Relaxed structures: Ti3Mn3SiAs2

In Ti3Mn3SiAs2, one As atom in 6 was replaced by Al, P or Sb. All runs used one cell of 27 atoms, in which the atoms and the lattice relaxed.

Ti3Mn3SiAs2 (P-62m), spin-polarized, relaxed in r2SCAN (doubtful):
{"group": "P-62m", "cell": {"a": 6.479, "c": 3.636}, "sites": [["As", "2c", "1/3", "2/3", 0], ["Mn", "3f", 0, 0.2443, 0], ["Si", "1b", 0, 0, 0.5], ["Ti", "3g", 0, 0.5873, 0.5]]}

Ti3Mn3SiAs2 (P-62m), spin-polarized, relaxed in PBEsol:
{"group": "P-62m", "cell": {"a": 6.361, "c": 3.355}, "sites": [["As", "2c", "1/3", "2/3", 0], ["Mn", "3f", 0, 0.7524, 0], ["Si", "1b", 0, 0, 0.5], ["Ti", "3g", 0, 0.4044, 0.5]]}

Al substituting for As in Ti3Mn3SiAs2 (P-62m), 1 in 6, spin-polarized, relaxed in r2SCAN (doubtful):
{"group": "R3", "cell": {"a": 11.296, "c": 10.855}, "sites": [["Al", "3a", 0, 0, 0.1663], ["As", "3a", 0, 0, 0.4986], ["As", "3a", 0, 0, 0.8352], ["As", "9b", 0.0002, 0.3339, 0.1667], ["Mn", "9b", 0.0811, 0.5849, 0.5008], ["Mn", "9b", 0.0812, 0.8301, 0.5004], ["Mn", "9b", 0.0817, 0.5844, 0.832], ["Si", "9b", 0.0018, 0.6684, 0.3333], ["Ti", "9b", 0.1943, 0.0586, 0.667], ["Ti", "9b", 0.1955, 0.4692, 0.0005], ["Ti", "9b", 0.1958, 0.4684, 0.6659]]}

Al substituting for As in Ti3Mn3SiAs2 (P-62m), 1 in 6, spin-polarized, relaxed in PBEsol (doubtful: it relaxed to a cell whose proportions differ from the given one's by over 8%):
{"group": "R3", "cell": {"a": 11.2, "c": 9.723}, "sites": [["Al", "3a", 0, 0, 0.5], ["As", "3a", 0, 0, 0.1739], ["As", "3a", 0, 0, 0.8261], ["As", "9b", 0.0002, 0.3339, 0.5], ["Mn", "9b", 0.0807, 0.5817, 0.1655], ["Mn", "9b", 0.0829, 0.8337, 0.1688], ["Mn", "9b", 0.0839, 0.5821, 0.4989], ["Si", "9b", 0.0028, 0.6674, 0.6666], ["Ti", "9b", 0.1962, 0.064, 0.9999], ["Ti", "9b", 0.1979, 0.4627, 0.0009], ["Ti", "9b", 0.1983, 0.4624, 0.3327]]}

P substituting for As in Ti3Mn3SiAs2 (P-62m), 1 in 6, spin-polarized, relaxed in r2SCAN (doubtful):
{"group": "R3", "cell": {"a": 11.17, "c": 10.877}, "sites": [["As", "3a", 0, 0, 0.5006], ["As", "3a", 0, 0, 0.8328], ["As", "9b", 0.0013, 0.3346, 0.1667], ["Mn", "9b", 0.0785, 0.8328, 0.1674], ["Mn", "9b", 0.0805, 0.8285, 0.501], ["Mn", "9b", 0.0811, 0.5844, 0.4981], ["P", "3a", 0, 0, 0.1668], ["Si", "9b", 0.0001, 0.6641, 0.6666], ["Ti", "9b", 0.1911, 0.056, 0.3299], ["Ti", "9b", 0.1916, 0.0562, 0.0033], ["Ti", "9b", 0.1963, 0.4698, 0.3336]]}

P substituting for As in Ti3Mn3SiAs2 (P-62m), 1 in 6, spin-polarized, relaxed in PBEsol:
{"group": "R3", "cell": {"a": 10.941, "c": 10.1}, "sites": [["As", "3a", 0, 0, 0.1629], ["As", "3a", 0, 0, 0.8367], ["As", "9b", 0.0001, 0.3346, 0.5009], ["Mn", "9b", 0.0784, 0.8354, 0.5156], ["Mn", "9b", 0.0804, 0.5862, 0.4996], ["Mn", "9b", 0.0827, 0.5816, 0.8148], ["P", "3a", 0, 0, 0.5037], ["Si", "9b", 0.0091, 0.6882, 0.332], ["Ti", "9b", 0.188, 0.0508, 0.3372], ["Ti", "9b", 0.1927, 0.0577, 0.6661], ["Ti", "9b", 0.2034, 0.4629, 0.6661]]}

Sb substituting for As in Ti3Mn3SiAs2 (P-62m), 1 in 6, spin-polarized, relaxed in r2SCAN (doubtful):
{"group": "R3", "cell": {"a": 11.315, "c": 10.989}, "sites": [["As", "3a", 0, 0, 0.167], ["As", "3a", 0, 0, 0.8332], ["As", "9b", 0.0017, 0.3334, 0.1667], ["Mn", "9b", 0.0726, 0.5809, 0.1659], ["Mn", "9b", 0.0803, 0.8287, 0.1684], ["Mn", "9b", 0.0813, 0.5839, 0.4989], ["Sb", "3a", 0, 0, 0.5], ["Si", "9b", 0.0029, 0.6667, 0.6666], ["Ti", "9b", 0.1919, 0.4643, 0.3384], ["Ti", "9b", 0.1925, 0.4647, 0.9948], ["Ti", "9b", 0.1948, 0.0566, 0.0001]]}

Sb substituting for As in Ti3Mn3SiAs2 (P-62m), 1 in 6, spin-polarized, relaxed in PBEsol:
{"group": "R3", "cell": {"a": 11.079, "c": 10.169}, "sites": [["As", "3a", 0, 0, 0.1678], ["As", "3a", 0, 0, 0.8289], ["As", "9b", 0.0035, 0.3348, 0.1661], ["Mn", "9b", 0.0723, 0.5814, 0.1663], ["Mn", "9b", 0.0797, 0.8315, 0.1838], ["Mn", "9b", 0.0818, 0.5798, 0.4847], ["Sb", "3a", 0, 0, 0.5026], ["Si", "9b", 0.0068, 0.6868, 0.0006], ["Ti", "9b", 0.1931, 0.4735, 0.6647], ["Ti", "9b", 0.1935, 0.463, 0.9949], ["Ti", "9b", 0.1991, 0.4551, 0.3392]]}
